Relaxed surfaces of PbZr3Si4O16 (P-4m2)

Miller indices refer to the conventional cell with roughly a = 6.6 Å, c = 6.0 Å. A slab's termination, or an adsorbate's site, needn't be the most stable one. Unless it was free, the lattice is the bulk crystal's, which may come from another functional.

A (100) slab (32 O, 2 Pb, 8 Si and 6 Zr atoms), relaxed in r2SCAN+rVV10 with the first 20 atoms held:
48
Lattice="6.0257 0 0 0 6.6305 0 0 0 27.4059" pbc="T T F"
Pb 0 0 12.032
Si 3.013 0 12.032
O 4.058 1.244 12.032
O 0.4 2.13 12.032
Si 1.517 3.315 12.032
Zr 4.508 3.315 12.032
O 0.4 4.501 12.032
O 4.058 5.387 12.032
O 1.968 0 13.275
O 2.581 3.315 13.254
O 4.942 3.315 14.13
O 5.625 0 14.161
Zr 1.518 0 15.347
Si 4.509 0 15.347
O 3.445 1.223 15.347
O 1.084 2.099 15.347
Si 0 3.315 15.347
Zr 3.013 3.315 15.347
O 1.084 4.532 15.347
O 3.445 5.408 15.347
O 5.772 0 7.544
O 4.79 3.315 7.565
Si 4.549 0 8.593
O 3.413 1.192 8.582
O 1.123 2.125 8.604
Si 6.004 3.315 8.626
O 1.123 4.505 8.604
O 3.413 5.439 8.582
Zr 1.45 0 8.754
Zr 3.096 3.315 8.767
O 5.58 0 9.91
O 4.999 3.315 9.958
O 1.958 0 10.781
O 2.6 3.315 10.811
O 5.627 0 16.54
O 4.927 3.315 16.563
O 2.054 0 17.39
O 2.525 3.315 17.419
Zr 4.45 3.315 18.605
Pb 0.066 0 18.659
Si 2.989 0 18.741
O 4.106 1.213 18.78
O 0.368 2.166 18.797
Si 1.557 3.315 18.764
O 0.368 4.465 18.797
O 4.106 5.417 18.78
O 2.758 3.315 19.826
O 1.834 0 19.886

A (112) slab (80 O, 5 Pb, 20 Si and 15 Zr atoms), relaxed in r2SCAN+rVV10:
120
Lattice="9.3769 0 0 0 11.1461 0 0 0 27.499" pbc="T T F"
O 0.847 1.528 7.447
O 1.577 4.613 7.385
O 0.861 7.33 7.539
O 1.515 10.052 7.583
O 7.835 4.577 8.035
O 3.835 1.84 8.098
O 3.825 7.394 8.056
O 7.9 10.202 8.095
Pb 0.257 3.304 8.283
Zr 2.095 6.155 8.49
Zr 0.246 8.908 8.54
Zr 2.144 0.494 8.568
Si 7.43 0.276 8.925
Si 4.366 8.578 8.898
Si 4.321 3.039 8.954
Si 7.447 5.77 8.966
O 3.846 10.071 9.019
O 7.918 1.776 9.066
O 3.801 4.525 9.097
O 7.942 7.266 9.076
O 0.718 5.152 9.812
O 1.514 2.321 9.854
O 1.519 7.909 9.909
O 0.82 10.694 9.922
O 6.271 0.259 10.026
O 5.538 8.456 9.955
O 5.476 2.977 10.053
O 6.279 5.709 10.052
O 3.195 0.816 10.694
O 3.244 6.37 10.797
O 8.464 9.164 10.789
O 8.4 3.614 10.884
Si 2.325 2.094 11.222
Zr 7.064 2.139 11.226
Zr 4.661 4.903 11.221
Si 9.361 4.856 11.214
Si 2.361 7.643 11.247
Zr 7.069 7.67 11.191
Pb 4.664 10.498 11.203
Si 9.351 10.433 11.265
O 8.485 0.615 11.68
O 3.228 3.385 11.662
O 8.499 6.192 11.657
O 3.216 8.964 11.71
O 6.155 9.391 12.324
O 5.572 1.098 12.381
O 6.106 3.845 12.401
O 5.572 6.639 12.362
O 0.91 4.696 12.535
O 1.479 1.925 12.59
O 1.522 7.558 12.637
O 0.832 10.296 12.635
O 7.849 2.405 13.341
O 3.843 5.211 13.304
O 7.847 8.015 13.277
O 3.808 10.79 13.352
Si 4.698 0.942 13.749
Zr 9.357 0.942 13.749
Zr 2.353 3.718 13.723
Si 4.715 6.515 13.749
Pb 9.364 6.515 13.749
Si 6.984 9.318 13.739
Si 6.984 3.712 13.76
Zr 2.353 9.312 13.776
O 3.808 2.24 14.147
O 7.847 5.015 14.222
O 3.843 7.82 14.195
O 7.849 10.625 14.158
O 0.832 2.734 14.864
O 1.522 5.472 14.862
O 1.479 11.105 14.909
O 0.91 8.334 14.964
O 5.572 0.786 15.118
O 5.572 6.391 15.137
O 6.106 9.186 15.098
O 6.155 3.64 15.175
O 8.485 1.269 15.819
O 3.216 4.067 15.789
O 8.499 6.838 15.842
O 3.228 9.645 15.837
Si 9.351 2.597 16.234
Pb 4.664 2.532 16.296
Si 2.361 5.387 16.252
Zr 7.069 5.361 16.308
Zr 4.661 8.127 16.278
Si 9.361 8.174 16.285
Si 2.325 10.936 16.277
Zr 7.064 10.891 16.273
O 8.4 9.417 16.615
O 8.464 3.867 16.71
O 3.244 6.66 16.702
O 3.195 1.069 16.805
O 6.279 7.321 17.447
O 5.476 10.053 17.446
O 6.271 1.626 17.473
O 5.538 4.574 17.544
O 0.82 2.336 17.577
O 1.519 5.122 17.59
O 1.514 10.71 17.645
O 0.718 7.878 17.687
O 7.918 0.109 18.433
O 7.942 5.765 18.423
O 3.801 8.506 18.402
O 3.846 2.959 18.48
Si 7.447 7.26 18.533
Si 4.321 9.991 18.545
Si 7.43 1.608 18.574
Si 4.366 4.452 18.601
Zr 2.144 1.39 18.931
Zr 0.246 4.123 18.959
Zr 2.095 6.875 19.009
Pb 0.257 9.726 19.216
O 3.835 0.044 19.401
O 7.9 2.828 19.404
O 3.825 5.636 19.443
O 7.835 8.453 19.464
O 1.515 2.978 19.916
O 0.861 5.7 19.96
O 0.847 0.356 20.052
O 1.577 8.417 20.114

A (110) slab (48 O, 3 Pb, 12 Si and 9 Zr atoms), relaxed in r2SCAN+rVV10 with the first 24 atoms held:
72
Lattice="6.0257 0 0 0 9.3769 0 0 0 28.4653" pbc="T T F"
O 5.625 1.506 12.215
O 3.445 3.209 12.188
O 2.581 6.168 12.188
O 0.4 7.871 12.215
Zr 1.518 2.344 13.053
Si 4.509 2.344 13.053
Si 1.517 7.033 13.053
Zr 4.508 7.033 13.053
O 3.445 1.48 13.918
O 5.625 3.183 13.891
O 0.4 6.194 13.891
O 2.581 7.897 13.918
O 1.084 0.86 14.537
O 1.968 3.809 14.518
O 4.058 5.568 14.518
O 4.942 8.517 14.537
Si 0 0 15.397
Zr 3.013 0 15.397
Pb 0 4.688 15.397
Si 3.013 4.688 15.397
O 4.942 0.86 16.257
O 4.058 3.809 16.277
O 1.968 5.568 16.277
O 1.084 8.517 16.257
O 2.814 1.796 7.413
O 0.207 3.028 7.45
O 5.818 6.348 7.45
O 3.212 7.581 7.413
Si 1.513 2.39 8.216
Si 4.513 6.987 8.216
Zr 4.519 2.377 8.453
Zr 1.506 7 8.453
O 0.46 1.395 9.089
O 5.566 7.982 9.089
O 2.48 3.328 9.2
O 3.545 6.049 9.2
O 4.042 0.915 9.828
O 1.984 8.462 9.828
O 4.95 3.799 9.89
O 1.075 5.577 9.89
Pb 0 0 10.685
Si 3.013 0 10.701
Si 0 4.688 10.741
Zr 3.013 4.688 10.714
O 1.968 0.876 11.577
O 1.081 3.834 11.591
O 4.945 5.543 11.591
O 4.058 8.501 11.577
O 2.581 1.475 16.868
O 0.401 3.161 16.89
O 5.625 6.216 16.89
O 3.444 7.902 16.868
Si 1.513 2.328 17.73
Zr 4.511 2.333 17.745
Zr 1.515 7.044 17.745
Si 4.513 7.049 17.73
O 0.42 1.457 18.571
O 2.58 3.235 18.562
O 3.446 6.141 18.562
O 5.606 7.92 18.571
O 3.945 0.998 19.271
O 5.031 3.715 19.254
O 0.995 5.662 19.254
O 2.081 8.379 19.271
Zr 3.013 4.688 19.965
Pb 0 0 20.103
Si 3.013 0 20.187
Si 0 4.688 20.188
O 1.305 4.068 20.978
O 4.721 5.309 20.978
O 1.769 0.636 21.096
O 4.256 8.741 21.096

A (100) slab (48 O, 3 Pb, 12 Si and 9 Zr atoms), relaxed in r2SCAN+rVV10 with the first 28 atoms held:
72
Lattice="6.0257 0 0 0 6.6305 0 0 0 34.0363" pbc="T T F"
O 1.968 0 13.275
O 2.581 3.315 13.254
O 4.942 3.315 14.13
O 5.625 0 14.161
Zr 1.518 0 15.347
Si 4.509 0 15.347
O 3.445 1.223 15.347
O 1.084 2.099 15.347
Si 0 3.315 15.347
Zr 3.013 3.315 15.347
O 1.084 4.532 15.347
O 3.445 5.408 15.347
O 5.625 0 16.532
O 4.942 3.315 16.563
O 1.968 0 17.418
O 2.581 3.315 17.439
Pb 0 0 18.662
Si 3.013 0 18.662
O 4.058 1.244 18.662
O 0.4 2.13 18.662
Si 1.517 3.315 18.662
Zr 4.508 3.315 18.662
O 0.4 4.501 18.662
O 4.058 5.387 18.662
O 1.968 0 19.906
O 2.581 3.315 19.885
O 5.625 0 20.792
O 4.942 3.315 20.761
O 5.768 0 7.542
O 4.788 3.315 7.569
Si 4.543 0 8.588
O 3.408 1.192 8.579
O 1.121 2.125 8.604
Si 6.003 3.315 8.627
O 1.121 4.505 8.604
O 3.408 5.439 8.579
Zr 1.447 0 8.752
Zr 3.093 3.315 8.772
O 5.572 0 9.906
O 5.005 3.315 9.963
O 1.943 0 10.778
O 2.603 3.315 10.811
Si 2.999 0 12.025
Pb 5.999 0 12.027
O 4.039 1.248 12.026
O 0.412 2.126 12.038
Si 1.522 3.315 12.033
Zr 4.525 3.315 12.038
O 0.412 4.504 12.038
O 4.039 5.382 12.026
Zr 1.536 0 21.984
Si 4.517 0 21.981
O 3.456 1.228 21.965
O 1.073 2.096 21.975
Zr 2.994 3.315 21.97
Si 6.021 3.315 21.973
O 1.073 4.535 21.975
O 3.456 5.402 21.965
O 5.633 0 23.175
O 4.923 3.315 23.191
O 2.067 0 24.02
O 2.52 3.315 24.045
Zr 4.45 3.315 25.229
Pb 0.065 0 25.292
Si 2.992 0 25.377
O 4.108 1.214 25.418
O 0.367 2.165 25.424
Si 1.556 3.315 25.391
O 0.367 4.465 25.424
O 4.108 5.417 25.418
O 1.832 0 26.517
O 2.757 3.315 26.453
